Relaxed point defects in K2BeO2 (P21/c)

Each is one defect in a periodic cell, named by the atoms that it adds and removes. Nearby atoms may have rearranged, and its site needn't be the most stable one. Unless it was free, the lattice is the bulk crystal's, which may come from another functional.

N in place of one O atom (Be16K32NO31, charge -1), relaxed in r2SCAN+rVV10:
80
Lattice="-9.7205 0 -5.2418 2.3758 0 -10.9338 1.1879 -10.4619 -5.4669" pbc="T T T"
N -6.092 -9.571 -20.709
K -6.249 -8.744 -18.19
O -6.73 -6.019 -17.991
O -3.763 -9.189 -17.394
K -3.965 -6.568 -17.412
Be -2.703 -9.957 -16.725
Be -6.546 -0.469 -15.745
K -1.369 -6.941 -15.612
K -6.825 -6.942 -15.469
O -1.859 -9.619 -15.417
O -7.27 -9.631 -15.292
O -5.399 -1.304 -15.196
K -5.288 -3.91 -15.138
K 0.912 -9.109 -14.762
K -4.558 -9.123 -14.673
O -4.353 -6.474 -14.694
O 1.032 -6.436 -14.711
O -2.54 -4.387 -14.431
K -3.012 -1.689 -14.253
Be 2.143 -5.709 -14.068
Be -3.287 -5.729 -13.998
Be -1.697 -4.737 -13.122
Be -7.128 -4.724 -13.028
K -1.942 -8.781 -12.883
K -7.382 -8.829 -12.675
O -2.442 -6.083 -12.691
O -7.854 -6.079 -12.583
K -5.912 -1.27 -12.493
K -0.404 -1.324 -12.456
O -6.044 -3.977 -12.359
O -0.634 -3.99 -12.426
O -4.851 -9.196 -11.999
O 0.49 -9.218 -11.999
K 0.296 -6.562 -11.998
K -5.149 -6.576 -11.924
O -3.153 -0.833 -11.714
K 1.836 -3.507 -11.606
K -3.611 -3.507 -11.49
Be -3.838 -9.973 -11.269
Be 1.57 -9.977 -11.337
Be -2.311 -0.5 -10.397
Be -7.728 -0.52 -10.284
K -2.549 -6.942 -10.148
O -2.986 -9.619 -9.969
K -7.958 -6.898 -9.989
K -1.006 -3.904 -9.722
O -1.294 -1.287 -9.683
K -6.444 -3.9 -9.638
O -6.626 -1.257 -9.64
O -0.103 -6.476 -9.287
K -5.766 -9.156 -9.196
K -0.267 -9.147 -9.231
O -5.469 -6.475 -9.217
O 1.714 -4.379 -9.07
O -3.694 -4.362 -8.927
K 1.189 -1.621 -8.911
K -4.209 -1.669 -8.762
Be 0.982 -5.729 -8.619
Be -4.428 -5.714 -8.508
Be -8.333 -4.714 -7.555
Be -2.838 -4.733 -7.628
K -3.18 -8.776 -7.433
O -3.598 -6.066 -7.192
O -1.751 -4.006 -6.953
K -1.599 -1.346 -6.988
O -7.205 -3.999 -6.93
K -7.076 -1.322 -6.893
O -0.78 -9.277 -6.588
K -0.837 -6.634 -6.496
O 1.091 -0.879 -6.303
K 0.678 -3.554 -6.153
O -4.306 -0.877 -6.215
K -4.804 -3.545 -6.037
Be 0.373 -9.936 -5.846
Be -3.449 -0.512 -4.922
K -2.206 -3.898 -4.264
O -2.385 -1.268 -4.242
O 0.533 -4.387 -3.616
K 0.059 -1.681 -3.421
O -0.074 -0.868 -0.924

N in place of one O atom (Be16K32NO31, charge +1), loosely relaxed in r2SCAN+rVV10:
80
Lattice="-9.7205 0 -5.2418 2.3758 0 -10.9338 1.1879 -10.4619 -5.4669" pbc="T T T"
N -6.089 -9.617 -20.813
K -6.204 -8.74 -18.172
O -6.686 -6.046 -18.021
O -3.724 -9.187 -17.416
K -3.944 -6.539 -17.387
Be -2.661 -9.941 -16.725
Be -6.59 -0.59 -15.958
K -1.368 -6.898 -15.587
K -6.84 -6.904 -15.488
O -1.809 -9.594 -15.423
O -7.266 -9.605 -15.277
K -5.302 -3.863 -15.101
O -5.635 -1.114 -14.987
K -4.528 -9.078 -14.651
K 0.897 -9.125 -14.692
O 1.088 -6.468 -14.744
O -4.41 -6.42 -14.698
O -2.591 -4.339 -14.401
K -3.086 -1.648 -14.239
Be 2.183 -5.726 -14.087
Be -3.319 -5.704 -14.008
Be -1.73 -4.747 -13.124
Be -7.12 -4.714 -13.013
K -1.948 -8.799 -12.863
K -7.405 -8.716 -12.746
O -2.443 -6.118 -12.744
O -7.865 -6.047 -12.548
K -0.494 -1.428 -12.474
O -6.035 -3.959 -12.352
O -0.666 -4.02 -12.406
K -5.871 -1.307 -12.285
O 0.501 -9.223 -11.989
K 0.287 -6.575 -12.021
O -4.952 -9.226 -11.937
K -5.13 -6.563 -11.921
O -3.114 -0.832 -11.695
K 1.772 -3.657 -11.623
K -3.593 -3.536 -11.475
Be 1.59 -9.967 -11.326
Be -3.875 -9.956 -11.244
Be -2.264 -0.481 -10.389
Be -7.714 -0.484 -10.251
K -2.526 -6.874 -10.161
O -3.015 -9.585 -9.951
K -7.937 -6.826 -10.005
K -1.006 -3.878 -9.694
O -1.181 -1.224 -9.714
K -6.43 -3.872 -9.626
O -6.6 -1.216 -9.616
K -0.274 -9.118 -9.297
O -0.078 -6.477 -9.277
K -5.71 -9.061 -9.187
O -5.494 -6.436 -9.204
O 1.734 -4.375 -9.063
O -3.7 -4.344 -8.92
K 1.255 -1.685 -8.814
K -4.166 -1.663 -8.745
Be 0.997 -5.716 -8.608
Be -4.425 -5.7 -8.505
Be -2.844 -4.713 -7.627
Be -8.327 -4.699 -7.543
K -3.097 -8.743 -7.391
O -3.578 -6.069 -7.205
K -7.009 -1.309 -6.999
K -1.602 -1.336 -6.97
O -1.77 -3.975 -6.937
O -7.257 -3.938 -6.864
O -0.563 -9.2 -6.478
K -0.848 -6.534 -6.505
O 1.124 -0.86 -6.282
O -4.351 -0.867 -6.176
K 0.677 -3.558 -6.148
Be 0.378 -10.195 -5.973
K -4.792 -3.562 -6.033
Be -3.486 -0.492 -4.891
K -2.219 -3.893 -4.246
O -2.419 -1.232 -4.192
O 0.551 -4.391 -3.618
K 0.056 -1.737 -3.505
O -0.098 -1.02 -0.991

N in place of one O atom (Be16K32NO31, atomic moments summing to 0.7 μB), relaxed in r2SCAN+rVV10:
80
Lattice="-9.7205 0 -5.2418 2.3758 0 -10.9338 1.1879 -10.4619 -5.4669" pbc="T T T"
N -6.09 -9.556 -20.759
K -6.227 -8.728 -18.158
O -6.703 -6.031 -18.003
O -3.74 -9.188 -17.403
K -3.951 -6.545 -17.386
Be -2.676 -9.947 -16.72
Be -6.552 -0.517 -15.874
K -1.361 -6.913 -15.587
K -6.836 -6.914 -15.475
O -1.826 -9.605 -15.415
O -7.269 -9.621 -15.277
K -5.299 -3.884 -15.117
O -5.532 -1.217 -15.074
K -4.538 -9.104 -14.651
K 0.9 -9.107 -14.723
O 1.071 -6.454 -14.731
O -4.389 -6.45 -14.688
O -2.571 -4.361 -14.415
K -3.07 -1.666 -14.253
Be 2.167 -5.716 -14.075
Be -3.307 -5.719 -14.003
Be -1.714 -4.74 -13.123
Be -7.122 -4.715 -13.01
K -1.934 -8.789 -12.862
K -7.417 -8.746 -12.724
O -2.438 -6.104 -12.72
O -7.865 -6.055 -12.552
K -0.469 -1.372 -12.48
O -0.652 -4 -12.417
K -5.87 -1.304 -12.359
O -6.036 -3.967 -12.346
O -4.929 -9.213 -11.954
O 0.505 -9.217 -12
K 0.292 -6.57 -12.01
K -5.134 -6.567 -11.92
O -3.126 -0.832 -11.699
K 1.794 -3.587 -11.612
K -3.596 -3.526 -11.485
Be -3.866 -9.956 -11.257
Be 1.585 -9.969 -11.331
Be -2.276 -0.489 -10.389
Be -7.715 -0.5 -10.262
K -2.529 -6.891 -10.151
O -3.004 -9.594 -9.963
K -7.941 -6.834 -9.991
K -1 -3.884 -9.704
O -1.213 -1.244 -9.701
K -6.433 -3.878 -9.627
O -6.606 -1.231 -9.62
K -0.28 -9.13 -9.274
O -0.084 -6.475 -9.279
K -5.729 -9.11 -9.181
O -5.482 -6.455 -9.203
O 1.727 -4.373 -9.059
O -3.693 -4.354 -8.924
K 1.258 -1.662 -8.857
K -4.184 -1.665 -8.755
Be 0.99 -5.718 -8.606
Be -4.426 -5.706 -8.5
Be -2.837 -4.718 -7.627
Be -8.327 -4.7 -7.542
K -3.126 -8.751 -7.41
O -3.585 -6.061 -7.191
K -7.04 -1.318 -6.951
K -1.592 -1.332 -6.978
O -7.232 -3.957 -6.889
O -1.755 -3.981 -6.949
O -0.671 -9.24 -6.558
K -0.847 -6.577 -6.501
O 1.122 -0.861 -6.297
O -4.338 -0.864 -6.198
K 0.682 -3.546 -6.144
K -4.795 -3.552 -6.033
Be 0.351 -10.086 -5.916
Be -3.473 -0.498 -4.91
K -2.212 -3.899 -4.253
O -2.407 -1.249 -4.223
O 0.544 -4.385 -3.612
K 0.053 -1.708 -3.453
O -0.093 -0.932 -0.932
